Relaxed structures: P63/mcm Hf5Al3N(10-10) on P63/mmc Cr2AlC(0001)

3 cells of Hf5Al3N(10-10) on 20 of Cr2AlC(0001), with [1-213] along [10-10]; the film is strained by +2.2% and −0.3% in the plane and −0.5% along its normal. The learned potential PET-MAD placed the film on the substrate, for up to three pairs of terminations. DFT then relaxed up to 6 Å on each side of the interface, with the rest of the substrate held and the rest of the film rigid, and the same atoms of each slab alone.

The strained slab of P63/mcm Hf5Al3N(10-10) alone (36 Al, 60 Hf and 12 N atoms), relaxed in r2SCAN+rVV10:
108
Lattice="-8.4727 4.8917 0 -7.0606 -12.2293 0 0 0 25.92" pbc="T T F"
Al -6.874 -10.491 6.627
Al -11.576 -7.41 6.624
Al -6.391 -4.963 6.625
Al -10.163 -3.153 6.626
Al -4.988 -0.708 6.626
Al -9.691 2.374 6.625
Hf -9.22 -8.944 7.148
Hf -4.038 -6.505 7.149
Hf -7.335 0.836 7.149
Hf -6.631 -7.724 7.307
Hf -9.926 -0.387 7.307
Hf -4.748 2.059 7.308
Hf -14.38 -7.948 7.968
Hf -9.201 -5.503 7.968
Hf -12.522 -5.059 7.97
Hf -4.025 -3.057 7.968
Hf -7.344 -2.615 7.97
Hf -2.168 -0.169 7.97
Hf -6.995 -10.33 9.492
Al -10.091 -10.221 9.514
Al -4.914 -7.776 9.514
Al -8.34 -7.677 9.515
Hf -11.436 -7.57 9.489
N -13.454 -6.504 9.489
N -10.865 -5.282 9.485
Al -3.162 -5.231 9.515
Hf -6.259 -5.125 9.49
N -8.276 -4.059 9.489
Hf -10.29 -2.993 9.491
N -5.687 -2.836 9.486
N -3.098 -1.613 9.489
Hf -5.112 -0.546 9.491
Al -8.209 -0.438 9.514
N -0.51 -0.391 9.486
Al -6.457 2.107 9.515
Hf -9.553 2.213 9.489
Hf -14.393 -7.941 11.076
Hf -9.215 -5.495 11.076
Hf -12.516 -5.069 11.075
Hf -4.038 -3.049 11.075
Hf -7.338 -2.623 11.075
Hf -2.16 -0.176 11.075
Hf -6.623 -7.736 11.742
Hf -9.918 -0.398 11.742
Hf -4.74 2.048 11.742
Hf -9.22 -8.94 11.879
Hf -4.042 -6.494 11.879
Hf -7.337 0.843 11.879
Al -6.908 -10.506 12.308
Al -11.543 -7.402 12.309
Al -6.365 -4.956 12.309
Al -10.203 -3.168 12.308
Al -5.025 -0.723 12.308
Al -9.66 2.381 12.309
Al -8.538 -6.829 13.625
Al -3.36 -4.383 13.625
Al -13.17 -3.725 13.626
Al -7.992 -1.279 13.626
Al -2.815 1.167 13.626
Al -6.655 2.955 13.625
Hf -10.861 -5.289 14.056
Hf -5.683 -2.843 14.056
Hf -0.505 -0.397 14.056
Hf -13.456 -6.497 14.189
Hf -8.278 -4.051 14.189
Hf -3.101 -1.605 14.189
Hf -7.556 -9.16 14.846
Hf -10.866 -8.734 14.848
Hf -5.688 -6.288 14.848
Hf -10.851 -1.823 14.846
Hf -5.673 0.623 14.846
Hf -8.983 1.049 14.848
Al -6.699 -11.349 16.414
N -9.216 -8.952 16.418
N -6.626 -7.728 16.41
Hf -8.648 -6.671 16.444
Al -11.728 -6.554 16.416
N -4.038 -6.506 16.418
Hf -3.47 -4.225 16.444
Al -6.551 -4.108 16.416
Al -9.993 -4.011 16.414
Hf -13.072 -3.891 16.445
Al -1.373 -1.662 16.416
Al -4.816 -1.565 16.414
Hf -7.894 -1.445 16.445
N -9.921 -0.39 16.41
N -7.333 0.831 16.418
Hf -2.716 1.001 16.445
N -4.743 2.056 16.41
Hf -6.765 3.112 16.444
Hf -7.553 -9.174 17.944
Hf -10.875 -8.726 17.944
Hf -5.697 -6.28 17.944
Hf -10.848 -1.836 17.944
Hf -5.67 0.61 17.944
Hf -8.992 1.058 17.944
Hf -13.45 -6.514 18.632
Hf -8.273 -4.068 18.632
Hf -3.095 -1.622 18.632
Hf -10.876 -5.26 18.799
Hf -5.698 -2.814 18.799
Hf -0.52 -0.368 18.799
Al -8.515 -6.869 19.317
Al -3.337 -4.423 19.317
Al -13.256 -3.707 19.326
Al -8.079 -1.261 19.326
Al -2.901 1.185 19.326
Al -6.632 2.914 19.317

The interface (76 Al, 40 C, 80 Cr, 60 Hf and 12 N atoms), relaxed in r2SCAN+rVV10:
268
Lattice="-8.4727 4.8917 0 -7.0606 -12.2293 0 0 0 38.4" pbc="T T F"
Cr -7.058 -10.598 6.669
Cr -14.119 -8.153 6.669
Cr -11.295 -8.153 6.669
Cr -8.47 -8.153 6.669
Cr -5.646 -8.152 6.669
Cr -12.707 -5.707 6.669
Cr -9.883 -5.707 6.669
Cr -7.058 -5.707 6.669
Cr -4.234 -5.707 6.669
Cr -11.295 -3.261 6.669
Cr -8.47 -3.261 6.669
Cr -5.646 -3.261 6.669
Cr -2.822 -3.261 6.669
Cr -9.883 -0.815 6.669
Cr -7.058 -0.815 6.669
Cr -4.234 -0.815 6.669
Cr -1.41 -0.815 6.669
Cr -8.47 1.631 6.669
Cr -5.646 1.631 6.669
Cr -2.822 1.631 6.669
C -7.059 -12.228 7.68
C -11.295 -9.782 7.68
C -8.471 -9.782 7.68
C -5.647 -9.782 7.68
C -12.707 -7.336 7.68
C -9.883 -7.336 7.68
C -7.059 -7.336 7.68
C -4.235 -7.336 7.68
C -11.295 -4.89 7.68
C -8.471 -4.89 7.68
C -5.647 -4.89 7.68
C -2.823 -4.89 7.68
C -9.883 -2.445 7.68
C -7.059 -2.445 7.68
C -4.235 -2.445 7.68
C -1.41 -2.445 7.68
C -8.471 0.001 7.68
C -5.647 0.001 7.68
C -2.823 0.001 7.68
C -7.059 2.447 7.68
Cr -8.469 -11.413 8.774
Cr -12.705 -8.967 8.774
Cr -9.881 -8.967 8.774
Cr -7.057 -8.967 8.774
Cr -14.117 -6.521 8.774
Cr -11.293 -6.521 8.774
Cr -8.469 -6.521 8.774
Cr -5.645 -6.521 8.774
Cr -12.705 -4.075 8.774
Cr -9.881 -4.075 8.774
Cr -7.057 -4.075 8.774
Cr -4.232 -4.075 8.774
Cr -11.293 -1.629 8.774
Cr -8.469 -1.629 8.774
Cr -5.645 -1.629 8.774
Cr -2.82 -1.629 8.774
Cr -9.881 0.817 8.774
Cr -7.057 0.816 8.774
Cr -4.232 0.816 8.774
Cr -8.469 3.262 8.774
Al -7.061 -10.599 10.873
Al -11.297 -8.153 10.873
Al -8.473 -8.153 10.873
Al -5.649 -8.153 10.873
Al -12.709 -5.707 10.873
Al -9.885 -5.707 10.873
Al -7.061 -5.707 10.873
Al -4.236 -5.707 10.873
Al -11.297 -3.261 10.873
Al -8.473 -3.261 10.873
Al -5.649 -3.261 10.873
Al -2.824 -3.261 10.873
Al -9.885 -0.815 10.873
Al -7.061 -0.815 10.873
Al -4.236 -0.815 10.873
Al -1.412 -0.815 10.873
Al -8.473 1.631 10.873
Al -5.649 1.631 10.873
Al -2.824 1.631 10.873
Al -7.061 4.076 10.873
Cr -9.888 -8.977 12.94
Cr -7.047 -8.982 12.937
Cr -8.473 -6.521 12.916
Cr -5.644 -6.529 12.928
Cr -9.905 -4.053 12.95
Cr -7.069 -4.055 12.925
Cr -4.234 -4.071 12.938
Cr -5.655 -1.619 12.943
Cr -14.113 -6.534 12.972
Cr -11.311 -6.514 12.952
Cr -12.711 -4.076 12.963
Cr -11.295 -1.632 12.959
Cr -8.485 -1.624 12.959
Cr -2.814 -1.635 12.961
Cr -9.892 0.816 12.966
Cr -7.066 0.824 12.966
Cr -4.232 0.816 12.957
Cr -1.404 0.8 12.959
Cr -8.474 3.258 12.979
Cr -5.648 3.259 12.97
C -8.457 -9.798 14
C -12.695 -7.337 14.048
C -9.879 -7.334 13.981
C -7.058 -7.344 13.984
C -4.242 -7.338 14.021
C -14.112 -4.898 14.031
C -11.314 -4.875 14.036
C -8.479 -4.881 13.971
C -5.649 -4.886 13.979
C -2.829 -4.891 14.029
C -4.248 -2.454 14.004
C -9.892 -2.448 14.045
C -7.074 -2.43 14.012
C -8.488 0.001 14.03
C -5.642 0.002 14.022
C -2.813 0 14.027
C -7.057 2.445 14.048
C -4.235 2.443 14.03
C -1.415 -2.451 14.053
C -8.467 4.879 14.051
Cr -8.469 -8.164 15.028
Cr -9.882 -5.696 15.02
Cr -7.066 -5.696 15.007
Cr -9.867 -10.589 15.084
Cr -7.043 -10.6 15.085
Cr -14.102 -8.155 15.11
Cr -5.658 -8.153 15.082
Cr -11.259 -8.148 15.09
Cr -12.707 -5.703 15.123
Cr -4.253 -5.709 15.054
Cr -8.467 -3.276 15.092
Cr -5.671 -3.26 15.055
Cr -2.851 -3.26 15.096
Cr -11.312 -3.241 15.125
Cr -9.893 -0.823 15.103
Cr -7.07 -0.801 15.082
Cr -4.227 -0.838 15.065
Cr -1.416 -0.821 15.123
Cr -8.475 1.616 15.11
Cr -5.64 1.62 15.103
Al -8.496 -6.523 16.915
Al -5.648 -1.519 17.008
Al -4.126 0.681 17.018
Al -8.481 -11.334 17.096
Al -12.535 -8.992 17.123
Al -7.105 -9.028 17.093
Al -11.205 -6.486 17.103
Al -5.75 -6.513 17.061
Al -4.445 -4.131 17.109
Al -9.871 -4.007 17.128
Al -8.36 -1.68 17.099
Al -9.95 0.788 17.124
Al -8.413 3.254 17.128
Al -9.775 -8.929 17.31
Al -14.064 -6.581 17.316
Al -7.118 -4.179 17.273
Al -12.697 -4.131 17.3
Al -11.445 -1.532 17.28
Al -2.791 -1.756 17.389
Al -7.075 0.919 17.372
Al -5.994 -8.102 19.191
Al -5.572 -2.66 19.21
Al -9.509 -0.84 19.197
Al -0.561 -0.149 19.221
Al -4.433 1.722 19.244
Al -10.777 -5.103 19.259
Hf -8.416 -6.687 19.612
Hf -3.206 -4.077 19.624
Hf -6.709 3.398 19.63
Hf -11.076 -7.844 19.715
Hf -5.805 -5.371 19.692
Hf -9.085 1.912 19.685
Hf -8.443 -3.23 20.233
Hf -8.516 -9.968 20.295
Hf -13.612 -5.61 20.335
Hf -11.719 -2.66 20.334
Hf -3.365 -0.68 20.322
Hf -6.636 -0.266 20.312
N -6.816 -10.235 21.888
Hf -6.212 -7.972 21.897
Al -9.359 -7.849 21.934
Al -4.148 -5.403 21.923
Al -7.538 -5.313 21.903
Hf -10.678 -5.197 21.935
N -12.68 -4.13 21.915
N -10.09 -2.926 21.897
Hf -5.503 -2.751 21.909
Al -2.344 -2.817 21.929
N -7.511 -1.702 21.875
Hf -9.499 -0.635 21.9
N -4.942 -0.461 21.92
Hf -0.342 -0.271 21.906
N -2.366 0.783 21.899
Hf -4.364 1.835 21.925
Al -7.459 1.936 21.932
Al -12.737 -7.726 21.956
Hf -8.444 -3.123 23.436
Hf -8.459 -10.028 23.462
Hf -13.634 -5.558 23.476
Hf -11.744 -2.694 23.47
Hf -3.277 -0.666 23.467
Hf -6.566 -0.243 23.465
Hf -11.035 -7.802 24.147
Hf -5.858 -5.356 24.147
Hf -9.153 1.981 24.147
Hf -8.454 -6.561 24.284
Hf -3.277 -4.115 24.284
Hf -6.572 3.223 24.284
Al -6.142 -8.127 24.713
Al -10.777 -5.023 24.713
Al -5.599 -2.577 24.713
Al -9.437 -0.789 24.713
Al -0.422 -0.131 24.713
Al -4.26 1.657 24.713
Al -9.11 -8.683 26.03
Al -12.95 -6.895 26.03
Al -3.932 -6.237 26.03
Al -7.772 -4.449 26.03
Al -2.595 -2.003 26.03
Al -7.227 1.101 26.03
Hf -6.8 -10.247 26.461
Hf -10.095 -2.91 26.461
Hf -4.917 -0.464 26.461
Hf -12.69 -4.117 26.594
Hf -7.513 -1.671 26.594
Hf -2.335 0.774 26.594
Hf -11.968 -9.227 27.251
Hf -6.79 -6.781 27.251
Hf -10.1 -6.355 27.253
Hf -4.922 -3.909 27.253
Hf -10.085 0.557 27.251
Hf -8.217 3.429 27.253
Al -7.668 -11.512 28.821
Al -5.933 -8.969 28.819
Hf -9.011 -8.849 28.85
N -11.038 -7.794 28.815
Hf -13.06 -6.738 28.849
N -8.45 -6.573 28.823
Hf -3.833 -6.403 28.85
N -5.86 -5.348 28.815
Hf -7.882 -4.292 28.849
Al -10.963 -4.175 28.821
N -3.273 -4.127 28.823
Hf -2.704 -1.846 28.849
Al -5.785 -1.729 28.821
Al -9.228 -1.632 28.819
Al -4.05 0.814 28.819
Hf -7.128 0.935 28.85
N -9.155 1.989 28.815
N -6.568 3.211 28.823
Hf -11.965 -9.24 30.348
Hf -6.787 -6.794 30.348
Hf -10.109 -6.346 30.349
Hf -4.931 -3.901 30.349
Hf -10.082 0.543 30.348
Hf -8.226 3.437 30.349
Hf -12.685 -4.134 31.037
Hf -7.507 -1.688 31.037
Hf -2.329 0.757 31.037
Hf -6.815 -10.218 31.204
Hf -10.11 -2.881 31.204
Hf -4.933 -0.435 31.204
Al -9.196 -8.665 31.731
Al -12.927 -6.936 31.722
Al -4.018 -6.219 31.731
Al -7.749 -4.49 31.722
Al -2.572 -2.044 31.722
Al -7.313 1.119 31.731
